Relaxed structures from a DFT study of the reaction In (adatom) + Ge (top layer) → In (top layer) + Ge (adatom) (incorporation of an adatom) on clean Ge(001)-2×1

They can include metastable forms and reference structures, such as a clean host or a free molecule. Learned potentials proposed many of the starting structures, and made any amorphous part.

A slab (Ge112H32In, net moment 1 μB), relaxed in r2SCAN+rVV10 with the first 64 atoms held:
145
Lattice="16.001 0 0 0 16.001 0 0 0 25" pbc="T T F"
H 2 0.829 6
H 6 0.829 6
H 10.001 0.829 6
H 14.001 0.829 6
H 2 3.171 6
H 6 3.171 6
H 10.001 3.171 6
H 14.001 3.171 6
H 2 4.829 6
H 6 4.829 6
H 10.001 4.829 6
H 14.001 4.829 6
H 2 7.171 6
H 6 7.171 6
H 10.001 7.171 6
H 14.001 7.171 6
H 2 8.83 6
H 6 8.83 6
H 10.001 8.83 6
H 14.001 8.83 6
H 2 11.172 6
H 6 11.172 6
H 10.001 11.172 6
H 14.001 11.172 6
H 2 12.83 6
H 6 12.83 6
H 10.001 12.83 6
H 14.001 12.83 6
H 2 15.172 6
H 6 15.172 6
H 10.001 15.172 6
H 14.001 15.172 6
Ge 2 2 7
Ge 6 2 7
Ge 10.001 2 7
Ge 14.001 2 7
Ge 2 6 7
Ge 6 6 7
Ge 10.001 6 7
Ge 14.001 6 7
Ge 2 10.001 7
Ge 6 10.001 7
Ge 10.001 10.001 7
Ge 14.001 10.001 7
Ge 2 14.001 7
Ge 6 14.001 7
Ge 10.001 14.001 7
Ge 14.001 14.001 7
Ge 0 2 8.414
Ge 4 2 8.414
Ge 8.001 2 8.414
Ge 12.001 2 8.414
Ge 0 6 8.414
Ge 4 6 8.414
Ge 8.001 6 8.414
Ge 12.001 6 8.414
Ge 0 10.001 8.414
Ge 4 10.001 8.414
Ge 8.001 10.001 8.414
Ge 12.001 10.001 8.414
Ge 0 14.001 8.414
Ge 4 14.001 8.414
Ge 8.001 14.001 8.414
Ge 12.001 14.001 8.414
Ge 4.016 0.001 9.824
Ge 7.941 -0.001 9.826
Ge 15.94 0 9.823
Ge 4.068 4.001 9.825
Ge 7.99 4.001 9.826
Ge 12.058 4.002 9.83
Ge 15.988 4.001 9.826
Ge 4.011 7.998 9.823
Ge 7.94 7.998 9.823
Ge 12.012 8 9.827
Ge 15.937 7.999 9.822
Ge 4.059 12.002 9.819
Ge 7.981 12.005 9.819
Ge 12.058 12 9.824
Ge 15.989 12.003 9.821
Ge 12.017 15.999 9.825
Ge 1.97 0.001 11.143
Ge 9.975 -0.002 11.149
Ge 2.036 4.002 11.144
Ge 1.966 7.999 11.143
Ge 2.031 12 11.143
Ge 10.022 12.001 11.14
Ge 10.026 4.009 11.161
Ge 9.967 7.987 11.151
Ge 5.973 0.007 11.329
Ge 13.973 0.002 11.33
Ge 6.038 4.005 11.334
Ge 14.031 4.002 11.331
Ge 5.968 7.995 11.321
Ge 13.974 7.994 11.328
Ge 6.024 12.006 11.32
Ge 14.031 12 11.321
Ge 2.005 2.001 12.532
Ge 10.004 1.996 12.535
Ge 2.007 6.001 12.537
Ge 1.999 10 12.532
Ge 9.991 10 12.509
Ge 2.005 14.001 12.531
Ge 10.01 13.991 12.54
Ge 10.024 6.008 12.568
Ge 6.01 2.004 12.795
Ge 14.007 2.001 12.791
Ge 6.018 6.007 12.798
Ge 14.002 5.997 12.799
Ge 5.988 10.001 12.764
Ge 14.012 10.003 12.774
Ge 5.997 14.006 12.781
Ge 14.019 13.997 12.786
Ge 11.898 10.035 14.044
Ge 0.093 1.872 14.128
Ge 8.099 1.879 14.133
Ge 3.919 2.133 14.127
Ge 11.92 2.136 14.126
Ge 3.925 5.874 14.128
Ge 11.914 5.888 14.132
Ge 0.091 6.13 14.128
Ge 8.064 9.841 14.091
Ge 0.085 9.868 14.127
Ge 3.915 10.129 14.12
Ge 3.917 13.874 14.126
Ge 11.933 13.911 14.134
Ge 0.097 14.129 14.13
Ge 8.085 14.14 14.117
Ge 8.103 6.139 14.157
Ge 3.019 0.004 14.913
Ge 11.011 0.021 14.934
Ge 0.992 4.002 14.914
Ge 9.018 4.007 14.92
Ge 3.019 8.001 14.915
Ge 0.991 11.995 14.912
Ge 8.923 11.979 14.856
Ge 11.284 7.981 15.251
Ge 11.332 11.942 15.588
Ge 0.628 0.001 15.742
Ge 8.617 0 15.746
Ge 3.383 4.003 15.74
Ge 11.4 4.007 15.728
Ge 0.626 7.999 15.742
Ge 8.66 8.035 15.724
Ge 3.383 11.999 15.736
In 10.73 9.628 17.41

A slab (Ge112H32In, net moment 1 μB), relaxed in r2SCAN+rVV10 with the first 64 atoms held:
145
Lattice="16.001 0 0 0 16.001 0 0 0 25" pbc="T T F"
H 2 0.829 6
H 6 0.829 6
H 10.001 0.829 6
H 14.001 0.829 6
H 2 3.171 6
H 6 3.171 6
H 10.001 3.171 6
H 14.001 3.171 6
H 2 4.829 6
H 6 4.829 6
H 10.001 4.829 6
H 14.001 4.829 6
H 2 7.171 6
H 6 7.171 6
H 10.001 7.171 6
H 14.001 7.171 6
H 2 8.83 6
H 6 8.83 6
H 10.001 8.83 6
H 14.001 8.83 6
H 2 11.172 6
H 6 11.172 6
H 10.001 11.172 6
H 14.001 11.172 6
H 2 12.83 6
H 6 12.83 6
H 10.001 12.83 6
H 14.001 12.83 6
H 2 15.172 6
H 6 15.172 6
H 10.001 15.172 6
H 14.001 15.172 6
Ge 2 2 7
Ge 6 2 7
Ge 10.001 2 7
Ge 14.001 2 7
Ge 2 6 7
Ge 6 6 7
Ge 10.001 6 7
Ge 14.001 6 7
Ge 2 10.001 7
Ge 6 10.001 7
Ge 10.001 10.001 7
Ge 14.001 10.001 7
Ge 2 14.001 7
Ge 6 14.001 7
Ge 10.001 14.001 7
Ge 14.001 14.001 7
Ge 0 2 8.414
Ge 4 2 8.414
Ge 8.001 2 8.414
Ge 12.001 2 8.414
Ge 0 6 8.414
Ge 4 6 8.414
Ge 8.001 6 8.414
Ge 12.001 6 8.414
Ge 0 10.001 8.414
Ge 4 10.001 8.414
Ge 8.001 10.001 8.414
Ge 12.001 10.001 8.414
Ge 0 14.001 8.414
Ge 4 14.001 8.414
Ge 8.001 14.001 8.414
Ge 12.001 14.001 8.414
Ge 4.008 0.001 9.814
Ge 7.934 0.005 9.823
Ge 12.017 0.002 9.821
Ge 15.96 0.008 9.8
Ge 4.056 3.997 9.819
Ge 8.004 3.997 9.844
Ge 12.043 3.999 9.84
Ge 15.971 3.995 9.835
Ge 4.018 8.001 9.826
Ge 7.965 8.007 9.838
Ge 12.014 8.004 9.84
Ge 15.938 8.003 9.821
Ge -0.001 11.992 9.808
Ge 4.053 12.003 9.813
Ge 7.983 11.994 9.822
Ge 12.047 12 9.824
Ge 1.971 0 11.14
Ge 9.968 0.031 11.145
Ge 2.025 3.999 11.141
Ge 1.969 7.999 11.141
Ge 2.031 12.001 11.144
Ge 10.035 4.008 11.215
Ge 9.985 8.025 11.203
Ge 10.014 11.976 11.162
Ge 5.956 0.003 11.312
Ge 14.003 0.016 11.279
Ge 6.025 3.989 11.315
Ge 14.005 3.986 11.35
Ge 5.984 8.005 11.322
Ge 13.981 8.004 11.336
Ge 6.015 12.009 11.305
Ge 14.042 11.964 11.281
Ge 2 1.998 12.529
Ge 1.997 5.998 12.531
Ge 2.004 10 12.53
Ge 1.978 14.003 12.53
Ge 9.905 14.008 12.488
Ge 10.032 1.996 12.614
Ge 10.024 6.017 12.608
Ge 10.069 10.029 12.626
Ge 14.066 13.991 12.652
Ge 5.989 1.992 12.782
Ge 14.003 1.965 12.81
Ge 5.978 5.994 12.761
Ge 13.999 5.993 12.79
Ge 5.983 10.018 12.765
Ge 13.996 10.012 12.801
Ge 5.963 14.005 12.763
Ge 11.937 13.963 13.837
Ge 8.053 1.754 14.138
Ge 0.094 1.858 14.129
Ge 3.908 2.127 14.126
Ge 3.909 5.873 14.119
Ge 0.084 6.128 14.12
Ge 0.087 9.861 14.114
Ge 8.041 10.01 14.144
Ge 3.912 10.139 14.126
Ge 3.892 13.878 14.116
Ge 0.057 14.121 14.121
Ge 8.027 14.224 14.114
Ge 11.937 1.835 14.206
Ge 8.018 6.031 14.154
Ge 11.953 6.151 14.175
Ge 11.968 9.933 14.235
Ge 8.876 3.903 14.829
Ge 8.926 12.117 14.847
Ge 2.997 0.002 14.915
Ge 0.982 3.997 14.908
Ge 3.017 8.005 14.909
Ge 0.967 11.993 14.904
Ge 11.298 3.995 15.234
In 9.333 8.013 15.353
Ge 11.091 15.816 15.436
Ge 11.353 12.076 15.45
Ge 3.374 4.002 15.733
Ge 0.621 7.997 15.735
Ge 3.362 12.012 15.735
Ge 0.598 15.984 15.743
Ge 8.55 15.964 15.807
Ge 11.951 8.015 15.9
Ge 12.659 14.089 16.311

A slab (Ge112H32In, net moment 1 μB), relaxed in r2SCAN+rVV10 with the first 64 atoms held:
145
Lattice="16.001 0 0 0 16.001 0 0 0 25" pbc="T T F"
H 2 0.829 6
H 6 0.829 6
H 10.001 0.829 6
H 14.001 0.829 6
H 2 3.171 6
H 6 3.171 6
H 10.001 3.171 6
H 14.001 3.171 6
H 2 4.829 6
H 6 4.829 6
H 10.001 4.829 6
H 14.001 4.829 6
H 2 7.171 6
H 6 7.171 6
H 10.001 7.171 6
H 14.001 7.171 6
H 2 8.83 6
H 6 8.83 6
H 10.001 8.83 6
H 14.001 8.83 6
H 2 11.172 6
H 6 11.172 6
H 10.001 11.172 6
H 14.001 11.172 6
H 2 12.83 6
H 6 12.83 6
H 10.001 12.83 6
H 14.001 12.83 6
H 2 15.172 6
H 6 15.172 6
H 10.001 15.172 6
H 14.001 15.172 6
Ge 2 2 7
Ge 6 2 7
Ge 10.001 2 7
Ge 14.001 2 7
Ge 2 6 7
Ge 6 6 7
Ge 10.001 6 7
Ge 14.001 6 7
Ge 2 10.001 7
Ge 6 10.001 7
Ge 10.001 10.001 7
Ge 14.001 10.001 7
Ge 2 14.001 7
Ge 6 14.001 7
Ge 10.001 14.001 7
Ge 14.001 14.001 7
Ge 0 2 8.414
Ge 4 2 8.414
Ge 8.001 2 8.414
Ge 12.001 2 8.414
Ge 0 6 8.414
Ge 4 6 8.414
Ge 8.001 6 8.414
Ge 12.001 6 8.414
Ge 0 10.001 8.414
Ge 4 10.001 8.414
Ge 8.001 10.001 8.414
Ge 12.001 10.001 8.414
Ge 0 14.001 8.414
Ge 4 14.001 8.414
Ge 8.001 14.001 8.414
Ge 12.001 14.001 8.414
Ge 4.037 0.008 9.799
Ge 7.982 0.004 9.818
Ge 12.066 0.006 9.819
Ge 15.989 0.001 9.815
Ge 4.026 3.993 9.832
Ge 7.961 4 9.841
Ge 12.005 3.995 9.838
Ge 15.943 3.998 9.819
Ge 4.068 8.003 9.829
Ge 7.993 8.007 9.84
Ge 12.04 8.008 9.848
Ge 15.984 8.002 9.821
Ge 3.998 11.992 9.808
Ge 7.955 11.998 9.825
Ge 12.023 11.994 9.82
Ge 15.944 12 9.815
Ge 2.026 0.001 11.14
Ge 10.03 0.039 11.136
Ge 1.973 4 11.142
Ge 2.03 8 11.139
Ge 1.967 12 11.144
Ge 9.979 4.003 11.206
Ge 10.014 8.035 11.215
Ge 9.992 11.982 11.157
Ge 5.993 0.016 11.273
Ge 14.041 0.001 11.313
Ge 5.991 3.978 11.343
Ge 13.977 3.997 11.32
Ge 6.034 8.003 11.346
Ge 14.029 8.002 11.325
Ge 5.957 11.97 11.28
Ge 13.984 11.999 11.312
Ge 1.998 1.999 12.531
Ge 1.995 6.001 12.528
Ge 1.989 9.999 12.532
Ge 2.019 14.003 12.529
Ge 10.099 14.018 12.465
Ge 9.975 1.998 12.613
Ge 9.974 6.01 12.595
Ge 9.92 10.055 12.648
Ge 5.934 13.996 12.656
Ge 5.994 1.961 12.809
Ge 14.01 1.994 12.777
Ge 5.981 5.981 12.786
Ge 14.002 5.995 12.775
Ge 5.989 10.018 12.804
Ge 14 10.009 12.778
Ge 14.034 14 12.758
Ge 8.074 14.013 13.818
Ge 11.946 1.797 14.135
Ge 3.904 1.853 14.132
Ge 0.087 2.123 14.124
Ge 0.081 5.87 14.117
Ge 3.901 6.124 14.123
Ge 11.944 6.179 14.144
Ge 3.901 9.863 14.12
Ge 0.079 10.131 14.125
Ge 0.103 13.873 14.113
Ge 3.938 14.122 14.122
Ge 11.956 14.154 14.088
Ge 8.063 1.777 14.199
Ge 8.029 5.946 14.154
Ge 11.946 9.829 14.167
Ge 7.996 10.084 14.257
Ge 3.008 3.99 14.909
Ge 11.186 3.979 14.877
Ge 0.975 7.999 14.91
Ge 3.023 11.997 14.905
Ge 11.135 12.006 14.886
Ge 0.996 15.998 14.914
Ge 8.762 3.893 15.218
In 9.173 7.996 15.355
Ge 8.697 12.154 15.425
Ge 8.931 15.808 15.426
Ge 0.618 3.999 15.731
Ge 3.369 7.996 15.738
Ge 0.63 12.006 15.733
Ge 3.395 15.982 15.746
Ge 11.469 15.945 15.78
Ge 11.817 7.993 15.892
Ge 7.354 14.098 16.303

A slab (Ge112H32In, net moment 1 μB), relaxed in r2SCAN+rVV10 with the first 64 atoms held:
145
Lattice="16.001 0 0 0 16.001 0 0 0 25" pbc="T T F"
H 2 0.829 6
H 6 0.829 6
H 10.001 0.829 6
H 14.001 0.829 6
H 2 3.171 6
H 6 3.171 6
H 10.001 3.171 6
H 14.001 3.171 6
H 2 4.829 6
H 6 4.829 6
H 10.001 4.829 6
H 14.001 4.829 6
H 2 7.171 6
H 6 7.171 6
H 10.001 7.171 6
H 14.001 7.171 6
H 2 8.83 6
H 6 8.83 6
H 10.001 8.83 6
H 14.001 8.83 6
H 2 11.172 6
H 6 11.172 6
H 10.001 11.172 6
H 14.001 11.172 6
H 2 12.83 6
H 6 12.83 6
H 10.001 12.83 6
H 14.001 12.83 6
H 2 15.172 6
H 6 15.172 6
H 10.001 15.172 6
H 14.001 15.172 6
Ge 2 2 7
Ge 6 2 7
Ge 10.001 2 7
Ge 14.001 2 7
Ge 2 6 7
Ge 6 6 7
Ge 10.001 6 7
Ge 14.001 6 7
Ge 2 10.001 7
Ge 6 10.001 7
Ge 10.001 10.001 7
Ge 14.001 10.001 7
Ge 2 14.001 7
Ge 6 14.001 7
Ge 10.001 14.001 7
Ge 14.001 14.001 7
Ge 0 2 8.414
Ge 4 2 8.414
Ge 8.001 2 8.414
Ge 12.001 2 8.414
Ge 0 6 8.414
Ge 4 6 8.414
Ge 8.001 6 8.414
Ge 12.001 6 8.414
Ge 0 10.001 8.414
Ge 4 10.001 8.414
Ge 8.001 10.001 8.414
Ge 12.001 10.001 8.414
Ge 0 14.001 8.414
Ge 4 14.001 8.414
Ge 8.001 14.001 8.414
Ge 12.001 14.001 8.414
Ge 7.933 0 9.822
Ge 15.948 -0.002 9.832
Ge 4.044 4.001 9.825
Ge 7.991 4.001 9.828
Ge 12.053 4.003 9.835
Ge 15.986 4.002 9.823
Ge 4.032 7.994 9.822
Ge 7.959 7.998 9.827
Ge 11.995 7.99 9.816
Ge 15.944 8 9.816
Ge 4.059 12.009 9.812
Ge 7.996 12.003 9.823
Ge 12.04 12.008 9.817
Ge 15.991 12.005 9.816
Ge 3.999 15.999 9.837
Ge 12.027 15.995 9.835
Ge 1.984 8.007 11.131
Ge 2.035 12.048 11.139
Ge 9.968 15.998 11.139
Ge 2.017 4.015 11.168
Ge 10.025 4.023 11.179
Ge 9.976 7.998 11.181
Ge 10.027 11.98 11.173
Ge 1.961 15.984 11.186
Ge 5.966 -0.001 11.327
Ge 6.017 3.978 11.307
Ge 14.036 3.985 11.326
Ge 5.996 8.001 11.326
Ge 13.96 7.972 11.285
Ge 6.028 12.032 11.296
Ge 14.017 12.035 11.282
Ge 13.992 15.976 11.35
Ge 1.998 2.012 12.548
Ge 10 1.995 12.534
Ge 2.098 10.022 12.477
Ge 10.003 14.002 12.54
Ge 1.962 6.04 12.562
Ge 10.015 6.019 12.601
Ge 10.041 9.983 12.588
Ge 1.962 13.99 12.602
Ge 6.008 10.037 12.733
Ge 13.942 10.009 12.65
Ge 5.99 1.994 12.795
Ge 14.007 1.985 12.792
Ge 5.979 5.97 12.753
Ge 13.973 5.986 12.776
Ge 5.987 14.009 12.793
Ge 14.047 13.976 12.832
Ge 0.072 9.966 13.823
Ge 0.082 1.825 14.145
Ge 8.077 1.812 14.132
Ge 3.904 2.118 14.141
Ge 11.92 2.11 14.123
Ge 3.907 5.856 14.12
Ge 8.035 10.091 14.123
Ge 11.976 10.089 14.135
Ge 3.958 10.199 14.107
Ge 3.912 13.853 14.147
Ge 11.935 13.871 14.121
Ge 8.075 14.186 14.135
Ge 8.009 5.927 14.151
Ge 11.937 5.909 14.161
Ge 0.033 6.082 14.157
Ge 0.117 13.97 14.236
Ge 9.044 3.886 14.885
Ge 3.151 8.04 14.882
Ge 9.068 12.12 14.89
Ge 3.003 15.979 14.916
Ge 11.022 15.987 14.924
Ge 0.982 3.953 14.957
In 9.134 8.013 15.267
Ge 0.896 11.858 15.381
Ge 11.772 8.012 15.465
Ge 0.716 8.117 15.463
Ge 3.382 3.996 15.749
Ge 11.417 3.991 15.724
Ge 11.452 11.989 15.718
Ge 0.633 15.948 15.748
Ge 3.432 11.985 15.782
Ge 8.63 15.999 15.763
Ge 15.354 10.128 16.3

A slab (Ge112H32In, net moment 1 μB), relaxed in r2SCAN+rVV10 with the first 64 atoms held:
145
Lattice="16.001 0 0 0 16.001 0 0 0 25" pbc="T T F"
H 2 0.829 6
H 6 0.829 6
H 10.001 0.829 6
H 14.001 0.829 6
H 2 3.171 6
H 6 3.171 6
H 10.001 3.171 6
H 14.001 3.171 6
H 2 4.829 6
H 6 4.829 6
H 10.001 4.829 6
H 14.001 4.829 6
H 2 7.171 6
H 6 7.171 6
H 10.001 7.171 6
H 14.001 7.171 6
H 2 8.83 6
H 6 8.83 6
H 10.001 8.83 6
H 14.001 8.83 6
H 2 11.172 6
H 6 11.172 6
H 10.001 11.172 6
H 14.001 11.172 6
H 2 12.83 6
H 6 12.83 6
H 10.001 12.83 6
H 14.001 12.83 6
H 2 15.172 6
H 6 15.172 6
H 10.001 15.172 6
H 14.001 15.172 6
Ge 2 2 7
Ge 6 2 7
Ge 10.001 2 7
Ge 14.001 2 7
Ge 2 6 7
Ge 6 6 7
Ge 10.001 6 7
Ge 14.001 6 7
Ge 2 10.001 7
Ge 6 10.001 7
Ge 10.001 10.001 7
Ge 14.001 10.001 7
Ge 2 14.001 7
Ge 6 14.001 7
Ge 10.001 14.001 7
Ge 14.001 14.001 7
Ge 0 2 8.414
Ge 4 2 8.414
Ge 8.001 2 8.414
Ge 12.001 2 8.414
Ge 0 6 8.414
Ge 4 6 8.414
Ge 8.001 6 8.414
Ge 12.001 6 8.414
Ge 0 10.001 8.414
Ge 4 10.001 8.414
Ge 8.001 10.001 8.414
Ge 12.001 10.001 8.414
Ge 0 14.001 8.414
Ge 4 14.001 8.414
Ge 8.001 14.001 8.414
Ge 12.001 14.001 8.414
Ge 7.942 0.001 9.825
Ge 4.054 4 9.814
Ge 7.985 4.004 9.823
Ge 12.049 4.004 9.826
Ge 15.99 4.003 9.816
Ge 4.016 8.001 9.83
Ge 7.958 7.996 9.832
Ge 12.012 7.997 9.839
Ge 15.935 8 9.821
Ge 4.061 12.005 9.819
Ge 8.002 12.003 9.839
Ge 12.053 12.002 9.837
Ge 15.983 12.001 9.825
Ge 4.007 15.995 9.812
Ge 12.018 15.999 9.823
Ge 15.951 15.995 9.809
Ge 2.029 4.002 11.141
Ge 1.964 8.002 11.143
Ge 2.031 11.998 11.14
Ge 1.971 15.997 11.141
Ge 10.018 4.042 11.16
Ge 9.976 8.007 11.186
Ge 10.035 11.979 11.197
Ge 9.977 15.998 11.153
Ge 6.018 3.994 11.309
Ge 14.03 4.013 11.307
Ge 5.986 8.004 11.327
Ge 13.976 8.007 11.337
Ge 6.028 12.011 11.318
Ge 14.027 11.981 11.332
Ge 5.96 15.981 11.305
Ge 13.99 15.972 11.3
Ge 2.003 1.998 12.523
Ge 9.981 2.03 12.504
Ge 1.993 6 12.533
Ge 1.997 10.001 12.535
Ge 2.001 13.998 12.529
Ge 9.991 5.993 12.61
Ge 10.046 9.985 12.608
Ge 9.99 14.02 12.579
Ge 5.961 1.976 12.739
Ge 14.067 1.985 12.708
Ge 5.987 5.991 12.768
Ge 13.987 5.99 12.787
Ge 5.992 10.019 12.771
Ge 13.963 10.002 12.815
Ge 5.999 14.004 12.796
Ge 14.015 13.988 12.782
Ge 8.056 1.875 14.024
Ge 11.981 2.021 13.995
Ge 0.098 1.867 14.119
Ge 3.91 2.124 14.117
Ge 3.911 5.872 14.118
Ge 0.073 6.134 14.121
Ge 0.071 9.864 14.116
Ge 8.041 10.043 14.15
Ge 3.915 10.132 14.123
Ge 11.945 13.831 14.149
Ge 3.911 13.867 14.128
Ge 0.094 14.119 14.125
Ge 8.037 6.067 14.153
Ge 11.918 6.166 14.161
Ge 11.914 9.958 14.212
Ge 8.065 14.176 14.188
Ge 0.981 4.007 14.902
Ge 3.015 8.003 14.909
Ge 0.984 11.983 14.912
Ge 9.051 12.089 14.893
Ge 3.01 15.996 14.909
Ge 11.033 15.961 14.894
Ge 8.516 3.939 15.201
Ge 11.412 4 15.317
In 9.307 8.061 15.372
Ge 8.656 0.118 15.703
Ge 3.377 3.998 15.729
Ge 0.619 8.002 15.734
Ge 11.416 11.943 15.72
Ge 3.377 11.997 15.741
Ge 0.618 15.995 15.737
Ge 11.935 8.028 15.872
Ge 9.899 2.923 16.895

A slab (Ge112H32In, net moment 1 μB), relaxed in r2SCAN+rVV10 with the first 64 atoms held:
145
Lattice="16.001 0 0 0 16.001 0 0 0 25" pbc="T T F"
H 2 0.829 6
H 6 0.829 6
H 10.001 0.829 6
H 14.001 0.829 6
H 2 3.171 6
H 6 3.171 6
H 10.001 3.171 6
H 14.001 3.171 6
H 2 4.829 6
H 6 4.829 6
H 10.001 4.829 6
H 14.001 4.829 6
H 2 7.171 6
H 6 7.171 6
H 10.001 7.171 6
H 14.001 7.171 6
H 2 8.83 6
H 6 8.83 6
H 10.001 8.83 6
H 14.001 8.83 6
H 2 11.172 6
H 6 11.172 6
H 10.001 11.172 6
H 14.001 11.172 6
H 2 12.83 6
H 6 12.83 6
H 10.001 12.83 6
H 14.001 12.83 6
H 2 15.172 6
H 6 15.172 6
H 10.001 15.172 6
H 14.001 15.172 6
Ge 2 2 7
Ge 6 2 7
Ge 10.001 2 7
Ge 14.001 2 7
Ge 2 6 7
Ge 6 6 7
Ge 10.001 6 7
Ge 14.001 6 7
Ge 2 10.001 7
Ge 6 10.001 7
Ge 10.001 10.001 7
Ge 14.001 10.001 7
Ge 2 14.001 7
Ge 6 14.001 7
Ge 10.001 14.001 7
Ge 14.001 14.001 7
Ge 0 2 8.414
Ge 4 2 8.414
Ge 8.001 2 8.414
Ge 12.001 2 8.414
Ge 0 6 8.414
Ge 4 6 8.414
Ge 8.001 6 8.414
Ge 12.001 6 8.414
Ge 0 10.001 8.414
Ge 4 10.001 8.414
Ge 8.001 10.001 8.414
Ge 12.001 10.001 8.414
Ge 0 14.001 8.414
Ge 4 14.001 8.414
Ge 8.001 14.001 8.414
Ge 12.001 14.001 8.414
Ge 12.062 0 9.821
Ge 4.013 3.999 9.82
Ge 7.948 4.005 9.833
Ge 12.025 3.999 9.821
Ge 15.96 4.003 9.831
Ge 4.039 8.002 9.83
Ge 8.001 7.994 9.82
Ge 12.054 8 9.831
Ge 15.967 7.994 9.817
Ge 4.008 12.003 9.815
Ge 7.964 12.006 9.815
Ge 12.018 12.002 9.819
Ge 15.94 12.007 9.817
Ge 4.05 15.998 9.831
Ge 7.977 15.999 9.833
Ge 15.993 15.999 9.834
Ge 10.029 0 11.14
Ge 1.969 12.021 11.14
Ge 1.991 4.009 11.169
Ge 9.986 4.011 11.152
Ge 1.996 7.988 11.151
Ge 10.027 8.006 11.171
Ge 9.986 11.99 11.155
Ge 2.031 15.984 11.178
Ge 5.965 3.99 11.325
Ge 13.983 3.994 11.321
Ge 6.035 7.983 11.298
Ge 14.019 7.995 11.335
Ge 5.988 12.037 11.279
Ge 13.972 12.009 11.315
Ge 6.012 15.989 11.343
Ge 14.026 15.998 11.328
Ge 1.994 2.002 12.544
Ge 10 2.003 12.529
Ge 1.831 10.007 12.486
Ge 10.003 14.002 12.53
Ge 1.992 6.014 12.568
Ge 9.994 6.002 12.566
Ge 9.956 10.006 12.576
Ge 2.025 13.983 12.576
Ge 6.069 10.02 12.682
Ge 5.985 1.997 12.801
Ge 13.999 1.997 12.787
Ge 6.021 5.997 12.793
Ge 14.004 5.98 12.786
Ge 13.972 10.016 12.768
Ge 5.974 13.985 12.82
Ge 14.007 13.999 12.787
Ge 3.894 10.026 13.798
Ge 3.901 1.845 14.146
Ge 11.909 1.883 14.126
Ge 0.081 2.111 14.134
Ge 8.084 2.11 14.112
Ge 8.086 5.797 14.116
Ge 0.093 5.885 14.121
Ge 11.92 9.855 14.15
Ge 0.025 10.139 14.148
Ge 8.046 10.162 14.14
Ge 0.084 13.839 14.135
Ge 8.083 13.865 14.11
Ge 11.912 14.116 14.125
Ge 3.938 6.054 14.157
Ge 11.946 6.148 14.156
Ge 3.891 14.051 14.195
Ge 11.008 4.019 14.921
Ge 10.994 11.985 14.925
Ge 0.984 15.972 14.902
Ge 9.014 15.986 14.91
Ge 2.954 3.952 14.962
In 9.202 7.994 15.245
Ge 3.058 11.922 15.218
Ge 0.576 8.019 15.266
Ge 3.093 8.124 15.254
Ge 0.565 4 15.734
Ge 11.392 15.998 15.741
Ge 8.626 3.963 15.763
Ge 0.529 11.973 15.786
Ge 8.605 12.022 15.768
Ge 3.357 15.973 15.754
Ge 11.821 8.003 15.874
Ge 4.23 10.02 16.417
